Relaxed crystal structures

InTe3 (P4/nmm), relaxed in r2SCAN+rVV10:
{"group": "P4/nmm", "origin": 2, "cell": {"a": 4.373, "c": 13.05}, "sites": [["In", "2c", 0.25, 0.25, 0.3803], ["Te", "2c", 0.25, 0.25, 0.1545], ["Te", "2c", 0.25, 0.25, 0.6029], ["Te", "2c", 0.25, 0.25, 0.8627]]}

GeTe3 (P-3m1), relaxed in r2SCAN+rVV10:
{"group": "P-3m1", "cell": {"a": 8.54, "c": 5.414}, "sites": [["Ge", "3e", 0.5, 0, 0], ["Te", "1a", 0, 0, 0], ["Te", "2d", "1/3", "2/3", 0.7049], ["Te", "6i", 0.1749, 0.8251, 0.3082]]}

ZrTe3 (P-3m1), relaxed in r2SCAN+rVV10:
{"group": "P-3m1", "cell": {"a": 8.184, "c": 6.675}, "sites": [["Zr", "3e", 0.5, 0, 0], ["Te", "1a", 0, 0, 0], ["Te", "2d", "1/3", "2/3", 0.739], ["Te", "6i", 0.171, 0.829, 0.2608]]}

SbTe3 (P-3m1), relaxed in r2SCAN+rVV10:
{"group": "P-3m1", "cell": {"a": 8.273, "c": 6.477}, "sites": [["Sb", "3e", 0.5, 0, 0], ["Te", "1a", 0, 0, 0], ["Te", "2d", "1/3", "2/3", 0.7147], ["Te", "6i", 0.1676, 0.8324, 0.2876]]}

PdTe3 (P-3m1), relaxed in r2SCAN+rVV10:
{"group": "P-3m1", "cell": {"a": 8.348, "c": 5.199}, "sites": [["Pd", "3e", 0.5, 0, 0], ["Te", "1a", 0, 0, 0], ["Te", "2d", "1/3", "2/3", 0.7139], ["Te", "6i", 0.1844, 0.8156, 0.2789]]}

PtTe3 (P-3m1), relaxed in r2SCAN+rVV10:
{"group": "P-3m1", "cell": {"a": 8.232, "c": 5.427}, "sites": [["Pt", "3e", 0.5, 0, 0], ["Te", "1a", 0, 0, 0], ["Te", "2d", "1/3", "2/3", 0.7439], ["Te", "6i", 0.1825, 0.8175, 0.274]]}

SnTe3 (C2/m), relaxed in r2SCAN+rVV10:
{"group": "C2/m", "cell": {"a": 7.795, "b": 4.268, "c": 8.313, "beta": 108.43}, "sites": [["Sn", "2a", 0, 0, 0], ["Te", "2c", 0, 0, 0.5], ["Te", "4i", 0.4069, 0, 0.2265]]}

PdTe3 (P63mc), relaxed in r2SCAN+rVV10:
{"group": "P6_3mc", "cell": {"a": 8.092, "c": 11.441}, "sites": [["Pd", "6c", 0.833, 0.167, 0.25], ["Te", "2b", "1/3", "2/3", 0.2546], ["Te", "2a", 0, 0, 0.3731], ["Te", "2b", "1/3", "2/3", 0.6243], ["Te", "6c", 0.5171, 0.4829, 0.3886], ["Te", "6c", 0.1515, 0.8485, 0.119]]}

PdTe3 (P2/m), relaxed in r2SCAN+rVV10:
{"group": "P2/m", "cell": {"a": 15.062, "b": 4.082, "c": 5.158, "beta": 91.19}, "sites": [["Pd", "1d", 0.5, 0, 0], ["Pd", "2n", 0.2635, 0.5, -0.0105], ["Te", "1a", 0, 0, 0], ["Te", "2m", 0.2001, 0, 0.2828], ["Te", "2n", 0.4216, 0.5, 0.2452], ["Te", "2m", 0.6644, 0, 0.2873], ["Te", "2n", 0.8915, 0.5, 0.2943]]}

NiTe3 (P-3m1), relaxed in r2SCAN+rVV10:
{"group": "P-3m1", "cell": {"a": 7.98, "c": 5.382}, "sites": [["Ni", "3e", 0.5, 0, 0], ["Te", "1a", 0, 0, 0], ["Te", "2d", "1/3", "2/3", 0.7571], ["Te", "6i", 0.1864, 0.8136, 0.269]]}

NiTe3 (P2/m), relaxed in r2SCAN+rVV10:
{"group": "P2/m", "cell": {"a": 14.329, "b": 3.905, "c": 5.283, "beta": 91.79}, "sites": [["Ni", "1d", 0.5, 0, 0], ["Ni", "2n", 0.2662, 0.5, -0.0226], ["Te", "1a", 0, 0, 0], ["Te", "2m", 0.2011, 0, 0.2497], ["Te", "2n", 0.4223, 0.5, 0.2299], ["Te", "2m", 0.6577, 0, 0.2635], ["Te", "2n", 0.8848, 0.5, 0.31]]}

CoTe3 (P2/m), relaxed in r2SCAN+rVV10:
{"group": "P2/m", "cell": {"a": 14.326, "b": 3.837, "c": 5.373, "beta": 94.57}, "sites": [["Co", "1d", 0.5, 0, 0], ["Co", "2n", 0.2644, 0.5, -0.006], ["Te", "1a", 0, 0, 0], ["Te", "2m", 0.2084, 0, 0.2523], ["Te", "2n", 0.4279, 0.5, 0.2324], ["Te", "2m", 0.661, 0, 0.238], ["Te", "2n", 0.8859, 0.5, 0.287]]}

NiTe3 (P-3m1), relaxed in r2SCAN+rVV10:
{"group": "P-3m1", "cell": {"a": 3.914, "c": 22.255}, "sites": [["Ni", "1a", 0, 0, 0], ["Ni", "2c", 0, 0, 0.2331], ["Te", "1b", 0, 0, 0.5], ["Te", "2d", "1/3", "2/3", 0.0574], ["Te", "2d", "1/3", "2/3", 0.2909], ["Te", "2d", "1/3", "2/3", 0.5908], ["Te", "2d", "1/3", "2/3", 0.8239]]}

NiTe3 (C2/m), relaxed in r2SCAN+rVV10:
{"group": "C2/m", "cell": {"a": 6.709, "b": 3.891, "c": 8.115, "beta": 113.45}, "sites": [["Ni", "2a", 0, 0, 0], ["Te", "2c", 0, 0, 0.5], ["Te", "4i", 0.4069, 0, 0.1759]]}

NiTe3 (C2/m), relaxed in r2SCAN+rVV10:
{"group": "C2/m", "cell": {"a": 12.511, "b": 3.917, "c": 14.486, "beta": 122.99}, "sites": [["Ni", "2c", 0, 0, 0.5], ["Ni", "4i", 0.5164, 0, 0.7371], ["Te", "2a", 0, 0, 0], ["Te", "4i", 0.1475, 0, 0.8661], ["Te", "4i", 0.6283, 0, 0.6296], ["Te", "4i", 0.1105, 0, 0.3944], ["Te", "4i", 0.6354, 0, 0.1872]]}
